Relaxed structures: P63mc InN(10-10) on P63/mmc BN(0001)

3 cells of InN(10-10) on 11 of BN(0001), with [1-21-3] along [5-4-10]; the film is strained by +2.8% and −4.5% in the plane and +0.7% along its normal. The learned potential PET-MAD placed the film on the substrate, for up to three pairs of terminations. DFT then relaxed up to 6 Å on each side of the interface, with the rest of the substrate held and the rest of the film rigid, and the same atoms of each slab alone.

The interface (66 B, 48 In and 114 N atoms), relaxed in r2SCAN+rVV10:
228
Lattice="-1.2511 6.5011 0 -8.758 -2.1671 0 0 0 56" pbc="T T F"
N -7.49 -1.444 7.088
B -8.741 -0.722 7.088
B -6.239 -0.722 7.088
B -3.737 -0.722 7.088
N -8.742 0.723 7.088
N -6.239 0.723 7.088
N -3.737 0.723 7.088
N -1.235 0.723 7.088
B -7.49 1.445 7.088
B -4.988 1.445 7.088
B -2.486 1.445 7.088
N -7.49 2.89 7.088
N -4.988 2.89 7.088
N -2.486 2.89 7.088
B -8.741 3.612 7.088
B -6.239 3.612 7.088
B -3.737 3.612 7.088
B -1.234 3.612 7.088
N -6.239 5.057 7.088
N -3.737 5.057 7.088
N -1.235 5.057 7.088
B -2.486 5.779 7.088
B -7.516 -1.454 10.411
N -8.768 -0.731 10.411
N -6.265 -0.731 10.411
N -3.763 -0.732 10.411
B -8.768 0.713 10.411
B -6.265 0.713 10.411
B -3.763 0.713 10.411
B -1.261 0.713 10.411
N -7.517 1.436 10.411
N -5.014 1.436 10.411
N -2.512 1.436 10.411
B -7.516 2.88 10.411
B -5.014 2.88 10.411
B -2.512 2.88 10.411
N -8.768 3.603 10.411
N -6.266 3.603 10.411
N -3.763 3.603 10.411
N -1.261 3.603 10.411
B -6.265 5.047 10.411
B -3.763 5.047 10.411
B -1.261 5.047 10.411
N -2.512 5.77 10.411
N -7.507 -1.445 13.78
B -8.758 -0.722 13.78
B -6.256 -0.722 13.78
B -3.753 -0.722 13.78
N -8.758 0.722 13.78
N -6.256 0.722 13.78
N -3.753 0.722 13.78
N -1.251 0.722 13.78
B -7.507 1.445 13.78
B -5.005 1.445 13.78
B -2.502 1.445 13.78
N -7.507 2.889 13.78
N -5.005 2.889 13.78
N -2.502 2.889 13.78
B -8.758 3.612 13.78
B -6.256 3.612 13.78
B -3.753 3.612 13.78
B -1.251 3.612 13.78
N -6.256 5.056 13.78
N -3.753 5.056 13.78
N -1.251 5.056 13.78
B -2.502 5.779 13.78
B -7.507 -1.445 17.016
N -8.758 -0.722 17.016
N -6.256 -0.722 17.016
N -3.753 -0.722 17.016
B -8.758 0.722 17.016
B -6.256 0.722 17.016
B -3.753 0.722 17.016
B -1.251 0.722 17.016
N -7.507 1.445 17.016
N -5.005 1.445 17.016
N -2.502 1.445 17.016
B -7.507 2.889 17.016
B -5.005 2.889 17.016
B -2.502 2.889 17.016
N -8.758 3.612 17.016
N -6.256 3.612 17.016
N -3.753 3.612 17.016
N -1.251 3.612 17.016
B -6.256 5.056 17.016
B -3.753 5.056 17.016
B -1.251 5.056 17.016
N -2.502 5.779 17.016
N -7.49 -1.433 20.313
B -8.742 -0.712 20.316
B -6.238 -0.714 20.334
N -8.74 0.733 20.321
N -6.239 0.731 20.344
N -1.233 0.73 20.323
B -7.488 1.456 20.327
B -2.485 1.45 20.344
N -7.492 2.9 20.323
N -2.485 2.895 20.341
B -8.742 3.623 20.317
B -6.238 3.618 20.345
B -1.236 3.62 20.322
N -1.235 5.064 20.316
B -2.486 5.786 20.329
B -3.736 -0.717 20.352
N -3.736 0.728 20.356
B -4.987 1.452 20.353
N -4.988 2.895 20.351
B -3.738 3.615 20.351
N -6.239 5.063 20.351
N -3.736 5.061 20.352
N -8.71 3.637 23.422
B -7.466 -1.427 23.515
N -8.713 -0.689 23.505
B -1.221 0.762 23.536
B -1.2 5.102 23.527
N -2.459 5.811 23.543
N -6.211 -0.688 23.629
B -8.696 0.748 23.566
N -7.455 1.478 23.65
N -2.477 1.476 23.563
B -7.455 2.937 23.633
B -6.188 0.768 23.714
B -2.484 2.913 23.694
N -1.2 3.644 23.676
B -3.691 5.064 23.704
N -3.701 -0.703 23.842
B -3.718 0.764 23.778
N -6.233 3.643 23.837
B -6.219 5.057 23.751
N -3.694 3.649 23.912
N -4.962 1.453 23.973
B -4.994 2.928 24.401
N -5.045 3.053 26.038
In -6.448 -0.281 26.416
N -1.764 1.486 26.403
In -0.996 3.412 26.397
N -8.477 4.324 26.352
In -4.305 5.031 26.387
In -6.947 3.134 27.127
N -7.781 1.163 27.209
In -3.681 1.789 27.181
N -2.401 4.771 27.249
N -4.503 -0.205 27.251
In -0.32 0.258 27.282
In -4.709 -0.82 29.334
In -8.04 0.622 29.325
N -3.46 2.262 29.305
N -6.737 3.672 29.257
N -8.845 -1.364 29.38
In -2.624 4.238 29.352
N -6.142 0.439 30.313
In -2.001 1.017 30.305
N -9.467 1.896 30.306
In -5.332 2.44 30.32
In -8.629 3.886 30.3
N -4.058 5.516 30.312
In -6.367 -0.091 32.386
N -1.758 1.528 32.39
N -5.094 2.972 32.39
In -0.946 3.521 32.386
N -8.431 4.417 32.39
In -4.282 4.966 32.386
N -4.47 -0.279 33.396
In -0.319 0.27 33.4
N -7.806 1.166 33.396
In -3.656 1.714 33.4
In -6.992 3.159 33.4
N -2.384 4.778 33.396
N -8.848 -1.362 35.476
In -4.699 -0.813 35.471
In -8.035 0.632 35.471
N -3.426 2.25 35.476
N -6.763 3.695 35.476
In -2.614 4.243 35.471
N -6.138 0.444 36.482
In -1.988 0.992 36.486
N -9.474 1.888 36.482
In -5.324 2.437 36.486
In -8.66 3.881 36.486
N -4.053 5.5 36.482
In -6.367 -0.091 38.557
N -1.758 1.528 38.562
N -5.094 2.972 38.562
In -0.946 3.521 38.557
N -8.431 4.417 38.562
In -4.282 4.966 38.557
N -4.47 -0.279 39.568
In -0.319 0.27 39.572
N -7.806 1.166 39.568
In -3.656 1.714 39.572
In -6.992 3.159 39.572
N -2.384 4.778 39.568
N -8.848 -1.362 41.648
In -4.699 -0.813 41.644
In -8.035 0.632 41.644
N -3.426 2.25 41.648
N -6.763 3.695 41.648
In -2.614 4.243 41.644
N -6.138 0.444 42.654
In -1.988 0.992 42.658
N -9.474 1.888 42.654
In -5.324 2.437 42.658
In -8.66 3.881 42.658
N -4.053 5.5 42.654
In -6.362 -0.078 44.738
N -1.753 1.535 44.733
N -5.09 2.98 44.733
In -0.94 3.533 44.738
N -8.426 4.425 44.733
In -4.276 4.978 44.738
N -4.471 -0.285 45.74
In -0.324 0.258 45.687
N -7.807 1.16 45.74
In -3.66 1.702 45.687
In -6.996 3.147 45.687
N -2.386 4.772 45.74
N -8.832 -1.339 47.803
N -3.411 2.273 47.803
N -6.747 3.718 47.803
In -4.693 -0.797 47.878
In -8.03 0.648 47.878
In -2.608 4.26 47.878
In -2.044 0.853 48.561
In -5.38 2.298 48.561
In -8.717 3.743 48.561
N -6.147 0.421 48.816
N -9.484 1.866 48.816
N -4.062 5.478 48.816

The strained slab of P63mc InN(10-10) alone (48 In and 48 N atoms), relaxed in r2SCAN+rVV10:
96
Lattice="-1.2511 6.5011 0 -8.758 -2.1671 0 0 0 35.84" pbc="T T F"
N -1.735 1.538 6.632
N -5.071 2.982 6.632
N -8.408 4.427 6.632
In -6.384 -0.188 6.856
In -0.963 3.424 6.856
In -4.299 4.869 6.856
N -4.417 -0.219 7.639
In -0.279 0.323 7.564
N -7.754 1.226 7.639
In -3.616 1.768 7.564
In -6.952 3.213 7.564
N -2.332 4.837 7.639
N -8.815 -1.332 9.706
In -4.667 -0.789 9.745
In -8.003 0.656 9.745
N -3.394 2.28 9.707
N -6.73 3.724 9.707
In -2.582 4.267 9.745
N -6.097 0.487 10.71
In -1.947 1.042 10.702
N -9.433 1.931 10.71
In -5.284 2.487 10.702
In -8.62 3.931 10.702
N -4.012 5.543 10.71
In -6.331 -0.054 12.784
N -1.722 1.564 12.788
N -5.059 3.009 12.788
In -0.91 3.557 12.784
N -8.395 4.453 12.788
In -4.246 5.002 12.784
N -4.434 -0.242 13.794
In -0.284 0.306 13.798
N -7.77 1.202 13.794
In -3.62 1.751 13.798
In -6.956 3.195 13.798
N -2.349 4.814 13.794
N -8.812 -1.326 15.874
In -4.663 -0.777 15.87
In -8 0.668 15.87
N -3.39 2.286 15.874
N -6.727 3.731 15.874
In -2.578 4.28 15.87
N -6.102 0.48 16.88
In -1.952 1.028 16.884
N -9.438 1.925 16.88
In -5.288 2.473 16.884
In -8.625 3.918 16.884
N -4.017 5.536 16.88
In -6.331 -0.054 18.956
N -1.722 1.564 18.96
N -5.059 3.009 18.96
In -0.91 3.557 18.956
N -8.395 4.453 18.96
In -4.246 5.002 18.956
N -4.434 -0.242 19.966
In -0.284 0.306 19.97
N -7.77 1.202 19.966
In -3.62 1.751 19.97
In -6.956 3.195 19.97
N -2.349 4.814 19.966
N -8.812 -1.326 22.046
In -4.663 -0.777 22.042
In -8 0.668 22.042
N -3.39 2.286 22.046
N -6.727 3.731 22.046
In -2.578 4.28 22.042
N -6.102 0.48 23.052
In -1.952 1.028 23.056
N -9.438 1.925 23.052
In -5.288 2.473 23.056
In -8.625 3.918 23.056
N -4.017 5.536 23.052
In -6.326 -0.042 25.136
N -1.718 1.572 25.131
N -5.054 3.016 25.131
In -0.904 3.57 25.136
N -8.39 4.461 25.131
In -4.24 5.015 25.136
N -4.435 -0.248 26.138
In -0.288 0.294 26.085
N -7.772 1.196 26.138
In -3.624 1.739 26.085
In -6.961 3.183 26.085
N -2.35 4.808 26.138
N -8.796 -1.303 28.201
N -3.375 2.309 28.201
N -6.711 3.754 28.201
In -4.657 -0.76 28.276
In -7.994 0.684 28.276
In -2.572 4.296 28.276
In -2.008 0.89 28.959
In -5.345 2.334 28.959
In -8.681 3.779 28.959
N -6.112 0.457 29.214
N -9.448 1.902 29.214
N -4.026 5.514 29.214
